Relaxed structures from a DFT study of the Σ65 (740)[001] symmetric tilt grain boundary in fcc Cu

They can include metastable forms and reference structures, such as a clean host or a free molecule. Learned potentials proposed many of the starting structures, and made any amorphous part.

One form of the boundary (Cu110), relaxed in r2SCAN:
110
Lattice="3.5757 0 0 1.7878 14.4139 0 0 0 24.9646" pbc="T T T"
Cu 0.894 5.88 0.043
Cu 2.682 1.889 0.278
Cu 2.682 12.298 0.529
Cu 4.47 8.295 0.779
Cu 2.682 4.343 0.867
Cu 0.894 0.335 1.19
Cu 4.47 10.72 1.48
Cu 2.682 6.757 1.635
Cu 0.894 2.779 1.775
Cu 4.47 13.205 2.02
Cu 2.682 9.175 2.394
Cu 0.894 5.227 2.488
Cu 2.682 1.189 2.755
Cu 2.682 11.615 2.944
Cu 4.47 7.658 3.198
Cu 2.682 3.697 3.255
Cu 2.682 14.077 3.681
Cu 4.47 10.048 3.975
Cu 2.682 6.083 4.084
Cu 0.894 2.069 4.187
Cu 4.47 12.55 4.333
Cu 2.682 8.564 4.938
Cu 0.894 4.571 5.019
Cu 2.682 0.422 5.416
Cu 2.682 11.02 5.386
Cu 2.682 2.997 5.5
Cu 0.894 7.009 5.504
Cu 4.47 9.54 6.644
Cu 4.47 12.141 6.581
Cu 0.894 1.798 6.674
Cu 2.682 5.599 6.657
Cu 2.682 13.72 7.062
Cu 2.682 3.267 7.753
Cu 0.894 7.2 7.776
Cu 2.682 11.168 7.883
Cu 2.682 0.77 8.07
Cu 0.894 4.795 8.342
Cu 2.682 8.75 8.399
Cu 4.47 12.787 8.835
Cu 0.894 2.332 9.124
Cu 2.682 6.305 9.221
Cu 4.47 10.27 9.322
Cu 2.682 14.304 9.641
Cu 2.682 3.922 10.042
Cu 4.47 7.881 10.101
Cu 2.682 11.849 10.306
Cu 2.682 1.433 10.576
Cu 0.894 5.459 10.825
Cu 2.682 9.412 10.908
Cu 4.47 13.414 11.233
Cu 0.894 3.013 11.532
Cu 2.682 6.995 11.669
Cu 4.47 10.958 11.807
Cu 0.894 0.547 12.096
Cu 2.682 4.58 12.432
Cu 4.47 8.534 12.525
Cu 2.682 12.524 12.76
Cu 2.682 2.116 13.011
Cu 0.894 6.119 13.261
Cu 2.682 10.071 13.35
Cu 4.47 14.079 13.673
Cu 0.894 3.694 13.963
Cu 2.682 7.657 14.118
Cu 4.47 11.635 14.258
Cu 0.894 1.209 14.503
Cu 2.682 5.239 14.876
Cu 4.47 9.186 14.971
Cu 2.682 13.225 15.237
Cu 2.682 2.799 15.427
Cu 0.894 6.756 15.68
Cu 2.682 10.717 15.737
Cu 2.682 0.337 16.164
Cu 0.894 4.366 16.457
Cu 2.682 8.331 16.567
Cu 4.47 12.345 16.669
Cu 0.894 1.864 16.816
Cu 2.682 5.85 17.42
Cu 4.47 9.843 17.501
Cu 2.682 3.393 17.868
Cu 2.682 13.992 17.898
Cu 4.47 7.405 17.986
Cu 2.682 11.417 17.983
Cu 0.894 2.273 19.063
Cu 0.894 4.874 19.126
Cu 2.682 8.815 19.14
Cu 4.47 12.615 19.156
Cu 2.682 0.694 19.545
Cu 2.682 11.147 20.235
Cu 4.47 7.214 20.258
Cu 2.682 3.246 20.365
Cu 2.682 13.644 20.553
Cu 4.47 9.619 20.824
Cu 2.682 5.664 20.882
Cu 0.894 1.627 21.318
Cu 4.47 12.082 21.607
Cu 2.682 8.108 21.703
Cu 0.894 4.144 21.804
Cu 2.682 0.11 22.123
Cu 2.682 10.492 22.524
Cu 0.894 6.533 22.583
Cu 2.682 2.565 22.788
Cu 2.682 12.981 23.058
Cu 4.47 8.955 23.308
Cu 2.682 5.002 23.39
Cu 0.894 1 23.715
Cu 4.47 11.401 24.014
Cu 2.682 7.419 24.152
Cu 0.894 3.456 24.289
Cu 4.47 13.867 24.578
Cu 2.682 9.834 24.914

One form of the boundary (Cu110), relaxed in r2SCAN:
110
Lattice="3.5757 0 0 1.7878 14.4139 0 0 0 24.9631" pbc="T T T"
Cu 4.47 11.4 0.229
Cu 2.682 7.418 0.367
Cu 0.894 3.456 0.504
Cu 4.47 13.866 0.792
Cu 2.682 9.834 1.129
Cu 0.894 5.88 1.222
Cu 2.682 1.889 1.457
Cu 2.682 12.298 1.708
Cu 2.682 4.344 2.047
Cu 4.47 8.295 1.958
Cu 0.894 0.336 2.37
Cu 4.469 10.72 2.66
Cu 2.682 6.758 2.815
Cu 0.894 2.78 2.955
Cu 4.469 13.206 3.199
Cu 2.682 9.176 3.574
Cu 0.894 5.229 3.668
Cu 2.682 1.191 3.934
Cu 2.682 11.617 4.124
Cu 2.682 3.7 4.434
Cu 4.469 7.66 4.377
Cu 2.682 14.08 4.862
Cu 4.469 10.05 5.155
Cu 2.682 6.086 5.264
Cu 0.894 2.071 5.366
Cu 4.469 12.552 5.513
Cu 2.681 8.567 6.119
Cu 0.894 4.574 6.199
Cu 2.682 0.425 6.594
Cu 2.682 11.024 6.566
Cu 2.681 3 6.679
Cu 0.894 7.013 6.684
Cu 2.682 5.603 7.837
Cu 4.469 9.543 7.823
Cu 4.469 12.145 7.76
Cu 0.894 1.802 7.852
Cu 2.681 13.723 8.239
Cu 2.682 3.271 8.931
Cu 0.894 7.204 8.955
Cu 2.682 11.171 9.061
Cu 2.682 0.773 9.249
Cu 0.894 4.798 9.52
Cu 2.682 8.753 9.577
Cu 4.469 12.79 10.014
Cu 0.894 2.335 10.303
Cu 2.682 6.308 10.399
Cu 4.469 10.272 10.5
Cu 2.682 14.306 10.819
Cu 2.682 3.924 11.221
Cu 4.469 7.882 11.279
Cu 2.682 11.851 11.484
Cu 2.682 1.434 11.754
Cu 0.894 5.46 12.004
Cu 2.682 9.413 12.086
Cu 4.47 13.415 12.411
Cu 0.894 3.014 12.71
Cu 2.682 6.995 12.848
Cu 4.47 10.958 12.985
Cu 0.894 0.548 13.274
Cu 2.682 4.58 13.611
Cu 4.47 8.534 13.704
Cu 2.682 12.524 13.939
Cu 2.682 2.116 14.189
Cu 0.894 6.119 14.44
Cu 2.682 10.07 14.528
Cu 4.47 14.078 14.851
Cu 0.894 3.693 15.141
Cu 2.682 7.656 15.297
Cu 4.47 11.634 15.436
Cu 0.894 1.208 15.681
Cu 2.682 5.238 16.056
Cu 4.47 9.185 16.15
Cu 2.682 13.223 16.416
Cu 2.682 2.797 16.606
Cu 0.894 6.754 16.859
Cu 2.682 10.714 16.915
Cu 2.682 0.334 17.343
Cu 0.894 4.364 17.636
Cu 2.682 8.328 17.746
Cu 4.47 12.343 17.848
Cu 0.894 1.861 17.994
Cu 2.682 5.847 18.6
Cu 4.47 9.839 18.681
Cu 2.682 3.39 19.047
Cu 2.682 13.989 19.075
Cu 4.47 7.401 19.165
Cu 2.682 11.414 19.161
Cu 0.894 2.269 20.242
Cu 0.894 4.871 20.305
Cu 2.682 8.811 20.318
Cu 4.47 12.612 20.334
Cu 2.682 0.691 20.721
Cu 0.894 7.21 21.437
Cu 2.682 11.143 21.413
Cu 2.682 3.243 21.543
Cu 2.682 13.641 21.73
Cu 4.47 9.616 22.001
Cu 2.682 5.661 22.059
Cu 0.894 1.624 22.496
Cu 4.47 12.079 22.784
Cu 2.682 8.106 22.881
Cu 0.894 4.142 22.982
Cu 2.682 0.108 23.3
Cu 2.682 10.49 23.702
Cu 0.894 6.531 23.761
Cu 2.682 2.563 23.966
Cu 2.682 12.98 24.236
Cu 4.47 8.954 24.486
Cu 2.682 5.001 24.568
Cu 0.894 0.999 24.893

One form of the boundary (Cu218), relaxed in r2SCAN:
218
Lattice="7.1513 0 0 -1.7878 14.4139 0 0 0 24.6878" pbc="T T T"
Cu 3.578 12.489 0.031
Cu -0.004 12.452 0.05
Cu 1.813 8.491 0.24
Cu 5.338 8.549 0.216
Cu -0.045 4.547 0.262
Cu 3.628 4.575 0.273
Cu 1.795 0.525 0.368
Cu 5.363 0.603 0.425
Cu 1.802 3.017 1.006
Cu -0.05 6.984 1.019
Cu 5.352 10.944 1.032
Cu 1.796 10.966 0.998
Cu 3.616 7.016 1.192
Cu 5.372 2.995 1.348
Cu 1.784 13.388 1.462
Cu 5.368 13.382 1.459
Cu 1.779 5.492 1.636
Cu 0.032 9.441 1.663
Cu 0.115 1.457 1.821
Cu 3.533 9.477 1.844
Cu 3.467 1.453 1.851
Cu 5.404 5.443 1.92
Cu 3.574 11.917 2.575
Cu 0.278 3.906 2.698
Cu 3.366 3.919 2.686
Cu 1.597 7.729 2.693
Cu 5.453 7.963 2.659
Cu 0.004 11.753 2.681
Cu 5.372 0.042 2.777
Cu -0.009 14.362 2.801
Cu 4.251 1.935 3.968
Cu 6.578 1.895 3.968
Cu 1.834 2.277 3.968
Cu 5.415 4.072 3.968
Cu 1.86 5.436 3.968
Cu 4.144 6.168 3.968
Cu -0.362 6.301 3.968
Cu 3.481 8.465 3.968
Cu 0.023 9.172 3.968
Cu 5.077 10.422 3.968
Cu 2.047 10.485 3.968
Cu 5.351 13.031 3.968
Cu 1.801 13.058 3.968
Cu -0.009 14.362 5.135
Cu 5.372 0.042 5.159
Cu 0.278 3.906 5.237
Cu 3.366 3.919 5.249
Cu 1.597 7.729 5.243
Cu 5.453 7.963 5.277
Cu 0.004 11.753 5.254
Cu 3.574 11.917 5.361
Cu 5.404 5.443 6.016
Cu 0.115 1.457 6.115
Cu 3.467 1.453 6.085
Cu 3.533 9.477 6.092
Cu 1.779 5.492 6.299
Cu 0.032 9.441 6.273
Cu 1.784 13.388 6.473
Cu 5.368 13.382 6.477
Cu 5.372 2.995 6.588
Cu 3.616 7.016 6.743
Cu 1.802 3.017 6.929
Cu -0.05 6.984 6.917
Cu 5.352 10.944 6.903
Cu 1.796 10.966 6.937
Cu 5.363 0.603 7.511
Cu 1.795 0.525 7.567
Cu -0.045 4.547 7.673
Cu 3.628 4.575 7.662
Cu 1.813 8.491 7.695
Cu 5.338 8.549 7.72
Cu -0.004 12.452 7.886
Cu 3.578 12.489 7.905
Cu -0.022 2.153 8.443
Cu 3.606 2.155 8.429
Cu 5.352 6.12 8.488
Cu 1.793 6.125 8.583
Cu 0.008 10.062 8.61
Cu 3.564 10.064 8.551
Cu 1.81 14.065 8.926
Cu 5.344 14.064 8.925
Cu 5.36 3.688 9.234
Cu 1.795 3.712 9.288
Cu -0.008 7.648 9.339
Cu 3.583 7.643 9.293
Cu 1.786 11.598 9.432
Cu 5.363 11.59 9.42
Cu 5.365 1.242 9.946
Cu 1.789 1.267 9.92
Cu -0.006 5.233 10.112
Cu 3.582 5.243 10.122
Cu 1.782 9.171 10.157
Cu 5.37 9.181 10.167
Cu -0.001 13.172 10.333
Cu 3.574 13.147 10.36
Cu 3.578 2.816 10.848
Cu 0.001 2.824 10.859
Cu 5.371 6.766 10.941
Cu 1.781 6.771 10.987
Cu 0.003 10.726 11.046
Cu 3.569 10.702 10.992
Cu 0.02 0.35 11.355
Cu 3.554 0.349 11.354
Cu 1.8 4.35 11.729
Cu 5.355 4.352 11.669
Cu 3.571 8.289 11.697
Cu 0.012 8.294 11.791
Cu 5.385 12.261 11.836
Cu 1.757 12.259 11.851
Cu 1.785 1.925 12.375
Cu 5.367 1.962 12.394
Cu 0.026 5.865 12.559
Cu 3.551 5.923 12.584
Cu 1.735 9.839 12.617
Cu 5.408 9.867 12.606
Cu 3.569 13.889 12.712
Cu 0 13.81 12.769
Cu 3.567 3.448 13.342
Cu 0.012 3.469 13.376
Cu 5.414 7.43 13.363
Cu 3.561 11.397 13.35
Cu 1.748 7.398 13.536
Cu -0.008 11.419 13.691
Cu -0.005 1.032 13.803
Cu 3.58 1.026 13.806
Cu 5.331 4.973 14.007
Cu 3.584 8.922 13.98
Cu 1.83 4.937 14.188
Cu 1.897 12.961 14.194
Cu 5.248 12.957 14.164
Cu -0.041 8.971 14.264
Cu 1.79 2.496 14.918
Cu 5.359 2.661 15.025
Cu -0.09 6.451 15.002
Cu 3.766 6.685 15.037
Cu 1.997 10.495 15.03
Cu 5.085 10.508 15.042
Cu 5.372 0.052 15.145
Cu -0.009 14.372 15.121
Cu 0.012 1.383 16.312
Cu 3.562 1.356 16.312
Cu 3.316 3.929 16.312
Cu 0.286 3.992 16.312
Cu 5.341 5.242 16.312
Cu 1.882 5.948 16.312
Cu 5.726 8.113 16.312
Cu 1.22 8.246 16.312
Cu 3.503 8.978 16.312
Cu -0.052 10.342 16.312
Cu 3.53 12.137 16.312
Cu -1.214 12.518 16.312
Cu 1.113 12.479 16.312
Cu 5.372 0.052 17.479
Cu -0.009 14.372 17.503
Cu 5.359 2.661 17.598
Cu -0.09 6.451 17.621
Cu 3.766 6.685 17.587
Cu 1.997 10.495 17.593
Cu 5.085 10.508 17.581
Cu 1.79 2.496 17.705
Cu 1.83 4.937 18.436
Cu -0.041 8.971 18.36
Cu 1.897 12.961 18.429
Cu 5.248 12.957 18.459
Cu 5.331 4.973 18.617
Cu 3.584 8.922 18.643
Cu -0.005 1.032 18.821
Cu 3.58 1.026 18.817
Cu -0.008 11.419 18.932
Cu 1.748 7.398 19.087
Cu 0.012 3.469 19.247
Cu 3.567 3.448 19.281
Cu 5.414 7.43 19.26
Cu 3.561 11.397 19.273
Cu 0 13.81 19.854
Cu 3.569 13.889 19.911
Cu 3.551 5.923 20.039
Cu 1.735 9.839 20.006
Cu 5.408 9.867 20.017
Cu 0.026 5.865 20.064
Cu 1.785 1.925 20.249
Cu 5.367 1.962 20.229
Cu 0.012 8.294 20.832
Cu 1.757 12.259 20.773
Cu 5.385 12.261 20.787
Cu 1.8 4.35 20.894
Cu 3.571 8.289 20.927
Cu 5.355 4.352 20.954
Cu 0.02 0.35 21.269
Cu 3.554 0.349 21.27
Cu 1.781 6.771 21.637
Cu 0.003 10.726 21.578
Cu 3.569 10.702 21.632
Cu 5.371 6.766 21.683
Cu 0.001 2.824 21.764
Cu 3.578 2.816 21.775
Cu 3.574 13.147 22.264
Cu -0.001 13.172 22.29
Cu -0.006 5.233 22.511
Cu 3.582 5.243 22.501
Cu 1.782 9.171 22.466
Cu 5.37 9.181 22.456
Cu 5.365 1.242 22.677
Cu 1.789 1.267 22.704
Cu 1.786 11.598 23.192
Cu 5.363 11.59 23.203
Cu 1.795 3.712 23.336
Cu -0.008 7.648 23.285
Cu 3.583 7.643 23.331
Cu 5.36 3.688 23.39
Cu 1.81 14.065 23.698
Cu 5.344 14.064 23.699
Cu 1.793 6.125 24.041
Cu 0.008 10.062 24.013
Cu 5.352 6.12 24.135
Cu 3.564 10.064 24.073
Cu -0.022 2.153 24.18
Cu 3.606 2.155 24.195

One form of the boundary (Cu110), relaxed in r2SCAN:
110
Lattice="3.5757 0 0 1.7878 14.4139 0 0 0 24.9622" pbc="T T T"
Cu 1.788 7.97 0.133
Cu 3.576 11.925 0.051
Cu 3.576 4.033 0.169
Cu 1.788 0 0.529
Cu 3.576 6.444 0.924
Cu 1.788 10.381 0.888
Cu 1.788 2.489 1.006
Cu 1.788 12.817 1.553
Cu 3.576 8.844 1.741
Cu 1.788 4.908 1.763
Cu 3.576 0.908 1.939
Cu 3.576 11.263 2.495
Cu 3.576 3.37 2.603
Cu 1.788 7.317 2.574
Cu 3.576 13.711 2.982
Cu 3.576 5.793 3.335
Cu 1.788 9.738 3.312
Cu 1.788 1.831 3.381
Cu 1.788 12.131 4.063
Cu 1.788 4.214 4.202
Cu 3.576 8.168 4.192
Cu 3.576 0.219 4.33
Cu 3.576 10.635 5.034
Cu 3.576 2.704 5.094
Cu 1.788 6.657 5.082
Cu 3.576 13.065 5.502
Cu 1.788 1.173 5.643
Cu 3.576 5.104 5.635
Cu 1.788 9.076 5.63
Cu 1.788 3.59 6.769
Cu 3.576 7.534 6.769
Cu 1.788 11.531 6.769
Cu 1.788 14.229 6.769
Cu 1.788 1.173 7.895
Cu 3.576 5.104 7.903
Cu 1.788 9.076 7.908
Cu 3.576 13.065 8.036
Cu 3.576 2.704 8.444
Cu 1.788 6.657 8.456
Cu 3.576 10.635 8.504
Cu 3.576 0.219 9.208
Cu 1.788 4.214 9.336
Cu 3.576 8.168 9.346
Cu 1.788 12.131 9.475
Cu 1.788 1.831 10.157
Cu 3.576 5.793 10.204
Cu 1.788 9.738 10.226
Cu 3.576 13.711 10.557
Cu 3.576 3.37 10.935
Cu 1.788 7.317 10.965
Cu 3.576 11.263 11.043
Cu 3.576 0.908 11.599
Cu 1.788 4.908 11.776
Cu 3.576 8.844 11.797
Cu 1.788 12.817 11.985
Cu 1.788 2.489 12.532
Cu 3.576 6.444 12.614
Cu 1.788 10.381 12.651
Cu 1.788 0 13.01
Cu 3.576 4.033 13.369
Cu 1.788 7.97 13.405
Cu 3.576 11.925 13.487
Cu 3.576 1.597 14.034
Cu 1.788 5.569 14.222
Cu 3.576 9.506 14.244
Cu 1.788 13.506 14.421
Cu 1.788 3.151 14.976
Cu 3.576 7.097 15.055
Cu 1.788 11.043 15.084
Cu 1.788 0.703 15.463
Cu 3.576 4.676 15.793
Cu 1.788 8.621 15.816
Cu 3.576 12.582 15.863
Cu 3.576 2.283 16.544
Cu 1.788 6.246 16.673
Cu 3.576 10.2 16.683
Cu 1.788 14.195 16.811
Cu 1.788 3.779 17.515
Cu 3.576 7.756 17.563
Cu 1.788 11.71 17.576
Cu 1.788 1.349 17.983
Cu 3.576 5.338 18.111
Cu 1.788 9.31 18.116
Cu 3.576 13.241 18.124
Cu 3.576 0.185 19.25
Cu 3.576 2.883 19.25
Cu 1.788 6.879 19.25
Cu 3.576 10.824 19.25
Cu 3.576 5.338 20.389
Cu 1.788 9.31 20.384
Cu 3.576 13.241 20.376
Cu 1.788 1.349 20.517
Cu 3.576 7.756 20.937
Cu 1.788 11.71 20.925
Cu 1.788 3.779 20.985
Cu 1.788 14.195 21.69
Cu 1.788 6.246 21.827
Cu 3.576 10.2 21.817
Cu 3.576 2.283 21.956
Cu 3.576 12.582 22.638
Cu 3.576 4.676 22.707
Cu 1.788 8.621 22.685
Cu 1.788 0.703 23.038
Cu 3.576 7.097 23.446
Cu 1.788 11.043 23.416
Cu 1.788 3.151 23.524
Cu 1.788 13.506 24.08
Cu 1.788 5.569 24.279
Cu 3.576 9.506 24.257
Cu 3.576 1.597 24.467

One form of the boundary (Cu114), relaxed in r2SCAN:
114
Lattice="3.5757 0 0 1.7878 14.4139 0 0 0 25.9681" pbc="T T T"
Cu 1.788 7.977 0.11
Cu 3.576 4.017 0.38
Cu 1.788 0 0.565
Cu 1.788 10.397 0.751
Cu 3.576 6.437 1.02
Cu 1.788 2.456 1.273
Cu 1.788 12.869 1.376
Cu 3.576 8.834 1.696
Cu 1.788 4.887 1.938
Cu 3.576 0.892 2.137
Cu 3.576 11.291 2.249
Cu 1.788 7.293 2.637
Cu 3.576 3.345 2.843
Cu 3.576 13.762 2.968
Cu 1.788 9.7 3.216
Cu 3.576 5.765 3.514
Cu 1.788 1.807 3.655
Cu 1.788 12.221 3.712
Cu 3.576 8.14 4.257
Cu 1.788 4.202 4.44
Cu 3.576 0.201 4.539
Cu 3.576 10.601 4.618
Cu 1.788 6.647 5.216
Cu 3.576 2.685 5.365
Cu 3.576 13.092 5.439
Cu 1.788 9.034 5.77
Cu 1.788 1.113 5.93
Cu 3.576 5.114 5.9
Cu 1.788 11.538 5.939
Cu 1.788 3.57 7.057
Cu 3.576 7.509 7.057
Cu 3.576 10.179 7.057
Cu 1.788 14.001 7.057
Cu 1.788 1.113 8.184
Cu 3.576 5.114 8.215
Cu 1.788 11.538 8.175
Cu 1.788 9.034 8.345
Cu 3.576 2.685 8.749
Cu 3.576 13.092 8.675
Cu 1.788 6.647 8.898
Cu 3.576 10.601 9.496
Cu 3.576 0.201 9.575
Cu 1.788 4.202 9.674
Cu 3.576 8.14 9.857
Cu 1.788 12.221 10.402
Cu 1.788 1.807 10.459
Cu 3.576 5.765 10.6
Cu 1.788 9.7 10.898
Cu 3.576 13.762 11.146
Cu 3.576 3.345 11.271
Cu 1.788 7.293 11.477
Cu 3.576 11.291 11.865
Cu 3.576 0.892 11.977
Cu 1.788 4.887 12.177
Cu 3.576 8.834 12.418
Cu 1.788 12.869 12.738
Cu 1.788 2.456 12.841
Cu 3.576 6.437 13.094
Cu 1.788 10.397 13.364
Cu 1.788 0 13.549
Cu 3.576 4.017 13.735
Cu 1.788 7.977 14.004
Cu 3.576 11.958 14.257
Cu 3.576 1.545 14.36
Cu 1.788 5.579 14.68
Cu 3.576 9.527 14.922
Cu 1.788 13.522 15.121
Cu 1.788 3.123 15.233
Cu 3.576 7.121 15.621
Cu 1.788 11.069 15.827
Cu 1.788 0.652 15.952
Cu 3.576 4.714 16.2
Cu 1.788 8.649 16.498
Cu 3.576 12.606 16.639
Cu 3.576 2.193 16.696
Cu 1.788 6.274 17.241
Cu 3.576 10.212 17.424
Cu 1.788 14.213 17.523
Cu 1.788 3.813 17.602
Cu 3.576 7.767 18.2
Cu 1.788 11.729 18.349
Cu 1.788 1.322 18.423
Cu 3.576 5.38 18.754
Cu 3.576 2.876 18.923
Cu 1.788 9.3 18.884
Cu 3.576 13.301 18.914
Cu 3.576 0.413 20.041
Cu 1.788 4.235 20.041
Cu 1.788 6.905 20.041
Cu 3.576 10.844 20.041
Cu 3.576 2.876 21.159
Cu 1.788 9.3 21.199
Cu 3.576 13.301 21.168
Cu 3.576 5.38 21.329
Cu 1.788 1.322 21.66
Cu 1.788 11.729 21.733
Cu 3.576 7.767 21.882
Cu 1.788 3.813 22.48
Cu 1.788 14.213 22.559
Cu 3.576 10.212 22.658
Cu 1.788 6.274 22.841
Cu 3.576 2.193 23.386
Cu 3.576 12.606 23.443
Cu 1.788 8.649 23.584
Cu 3.576 4.714 23.882
Cu 1.788 0.652 24.13
Cu 1.788 11.069 24.255
Cu 3.576 7.121 24.461
Cu 1.788 3.123 24.849
Cu 1.788 13.522 24.961
Cu 3.576 9.527 25.161
Cu 1.788 5.579 25.402
Cu 3.576 1.545 25.722
Cu 3.576 11.958 25.825

One form of the boundary (Cu110), relaxed in r2SCAN:
110
Lattice="3.5757 0 0 1.7878 14.4139 0 0 0 24.9631" pbc="T T T"
Cu 4.47 11.85 0.106
Cu 2.682 7.882 0.311
Cu 0.894 3.924 0.37
Cu 4.47 14.306 0.772
Cu 2.682 10.272 1.09
Cu 0.894 6.308 1.191
Cu 2.682 2.334 1.288
Cu 2.682 12.789 1.576
Cu 4.47 8.752 2.013
Cu 2.682 4.798 2.071
Cu 0.894 0.773 2.342
Cu 4.47 11.17 2.529
Cu 2.682 7.203 2.635
Cu 0.894 3.27 2.659
Cu 4.47 13.723 3.351
Cu 2.682 1.802 3.738
Cu 0.894 5.603 3.754
Cu 2.682 9.542 3.767
Cu 2.682 12.144 3.83
Cu 0.894 3.001 4.911
Cu 2.682 7.013 4.907
Cu 0.894 0.425 4.997
Cu 4.47 11.024 5.025
Cu 2.682 4.575 5.392
Cu 4.47 8.567 5.472
Cu 2.682 12.553 6.078
Cu 2.682 2.072 6.224
Cu 0.894 6.086 6.326
Cu 2.682 10.05 6.436
Cu 4.47 14.08 6.729
Cu 0.894 3.7 7.157
Cu 2.682 7.66 7.213
Cu 4.47 11.617 7.466
Cu 0.894 1.191 7.656
Cu 2.682 5.229 7.922
Cu 4.47 9.176 8.016
Cu 2.682 13.206 8.391
Cu 2.682 2.78 8.636
Cu 0.894 6.758 8.775
Cu 2.682 10.721 8.931
Cu 2.682 0.336 9.221
Cu 0.894 4.344 9.544
Cu 2.682 8.295 9.632
Cu 4.47 12.299 9.883
Cu 0.894 1.89 10.133
Cu 2.682 5.88 10.368
Cu 4.47 9.834 10.461
Cu 2.682 13.866 10.798
Cu 2.682 3.456 11.087
Cu 4.47 7.419 11.224
Cu 2.682 11.4 11.361
Cu 2.682 1 11.661
Cu 0.894 5.001 11.986
Cu 2.682 8.954 12.068
Cu 4.47 12.98 12.318
Cu 0.894 2.563 12.588
Cu 2.682 6.532 12.793
Cu 4.47 10.49 12.851
Cu 0.894 0.108 13.253
Cu 2.682 4.142 13.572
Cu 4.47 8.106 13.673
Cu 2.682 12.08 13.769
Cu 2.682 1.625 14.058
Cu 0.894 5.662 14.495
Cu 2.682 9.616 14.552
Cu 4.47 13.641 14.823
Cu 0.894 3.244 15.011
Cu 2.682 7.211 15.117
Cu 4.47 11.144 15.141
Cu 0.894 0.691 15.833
Cu 2.682 4.871 16.249
Cu 4.47 8.811 16.235
Cu 2.682 12.612 16.22
Cu 2.682 2.269 16.312
Cu 2.682 7.401 17.388
Cu 4.47 11.413 17.393
Cu 0.894 3.39 17.506
Cu 4.47 13.989 17.478
Cu 2.682 9.839 17.873
Cu 0.894 5.847 17.953
Cu 2.682 1.861 18.559
Cu 2.682 12.342 18.706
Cu 4.47 8.328 18.808
Cu 2.682 4.364 18.917
Cu 0.894 0.334 19.21
Cu 4.47 10.714 19.638
Cu 2.682 6.754 19.695
Cu 0.894 2.797 19.948
Cu 4.47 13.223 20.138
Cu 2.682 9.185 20.404
Cu 0.894 5.238 20.498
Cu 2.682 1.208 20.873
Cu 2.682 11.634 21.117
Cu 4.47 7.656 21.257
Cu 2.682 3.693 21.412
Cu 2.682 14.078 21.702
Cu 4.47 10.07 22.026
Cu 2.682 6.119 22.114
Cu 0.894 2.115 22.364
Cu 4.47 12.524 22.615
Cu 2.682 8.534 22.85
Cu 0.894 4.58 22.943
Cu 2.682 0.548 23.28
Cu 2.682 10.958 23.568
Cu 0.894 6.995 23.705
Cu 2.682 3.014 23.843
Cu 2.682 13.414 24.142
Cu 2.682 5.46 24.549
Cu 4.47 9.413 24.467
Cu 0.894 1.434 24.799

The cleaved cell (Cu110), relaxed in r2SCAN:
110
Lattice="3.5757 0 0 1.7878 14.4139 0 0 0 37.9646" pbc="T T F"
Cu 4.471 12.125 6.887
Cu 0.895 1.704 7.11
Cu 2.683 5.683 7.314
Cu 4.471 9.68 7.469
Cu 2.683 13.663 7.644
Cu 2.683 3.24 7.876
Cu 4.471 7.227 8.064
Cu 2.683 11.206 8.258
Cu 2.683 0.783 8.477
Cu 0.895 4.775 8.701
Cu 2.683 8.756 8.886
Cu 4.471 12.79 9.204
Cu 0.895 2.369 9.431
Cu 2.683 6.35 9.631
Cu 4.471 10.327 9.835
Cu 2.683 14.332 10.081
Cu 2.683 3.916 10.32
Cu 4.471 7.891 10.501
Cu 2.683 11.878 10.733
Cu 2.683 1.459 10.956
Cu 0.895 5.452 11.185
Cu 2.683 9.427 11.365
Cu 4.471 13.432 11.634
Cu 0.895 3.019 11.865
Cu 2.683 6.998 12.065
Cu 4.471 10.987 12.268
Cu 0.895 0.571 12.513
Cu 2.683 4.579 12.775
Cu 4.471 8.547 12.95
Cu 2.683 12.553 13.194
Cu 2.683 2.135 13.401
Cu 0.895 6.121 13.647
Cu 2.683 10.094 13.797
Cu 4.471 14.105 14.088
Cu 0.895 3.703 14.326
Cu 2.683 7.665 14.52
Cu 4.471 11.662 14.706
Cu 0.895 1.229 14.92
Cu 2.683 5.241 15.251
Cu 4.471 9.198 15.398
Cu 2.683 13.248 15.666
Cu 2.683 2.813 15.822
Cu 0.895 6.758 16.079
Cu 2.683 10.732 16.179
Cu 2.683 0.359 16.589
Cu 0.895 4.372 16.848
Cu 2.683 8.335 16.983
Cu 4.471 12.376 17.111
Cu 0.895 1.888 17.233
Cu 2.683 5.851 17.813
Cu 4.471 9.856 17.939
Cu 2.683 3.398 18.285
Cu 2.683 14.025 18.347
Cu 4.471 7.405 18.4
Cu 2.683 11.449 18.415
Cu 0.895 2.263 19.493
Cu 0.895 4.87 19.547
Cu 2.683 8.805 19.568
Cu 4.471 12.623 19.606
Cu 2.683 0.693 20.024
Cu 0.895 7.205 20.681
Cu 2.683 11.136 20.665
Cu 2.683 3.241 20.795
Cu 2.683 13.63 21.016
Cu 2.683 5.653 21.32
Cu 4.471 9.606 21.258
Cu 0.895 1.618 21.763
Cu 2.683 8.095 22.14
Cu 4.471 12.067 22.055
Cu 0.895 4.132 22.252
Cu 2.683 0.093 22.592
Cu 0.895 6.521 23.015
Cu 2.683 10.482 22.954
Cu 2.683 2.557 23.231
Cu 2.683 12.965 23.533
Cu 4.471 8.947 23.748
Cu 2.683 4.991 23.846
Cu 0.895 0.987 24.167
Cu 4.471 11.394 24.462
Cu 2.683 7.409 24.59
Cu 0.895 3.445 24.747
Cu 4.471 13.848 25.06
Cu 2.683 9.83 25.339
Cu 0.895 5.862 25.449
Cu 2.683 1.878 25.684
Cu 2.683 12.281 25.985
Cu 4.471 8.279 26.19
Cu 2.683 4.316 26.316
Cu 0.895 0.312 26.616
Cu 4.471 10.718 26.897
Cu 2.683 6.739 27.048
Cu 0.895 2.764 27.219
Cu 4.471 13.178 27.514
Cu 2.683 9.178 27.759
Cu 0.895 5.209 27.894
Cu 2.683 1.21 28.129
Cu 2.683 11.628 28.416
Cu 4.471 7.639 28.616
Cu 2.683 3.668 28.755
Cu 2.683 14.046 29.1
Cu 4.471 10.046 29.369
Cu 2.683 6.063 29.53
Cu 0.895 2.086 29.699
Cu 4.471 12.518 29.958
Cu 2.683 8.508 30.19
Cu 0.895 4.528 30.328
Cu 2.683 0.564 30.5
Cu 2.683 10.972 30.733
Cu 0.895 6.957 30.927
Cu 2.683 2.998 31.077
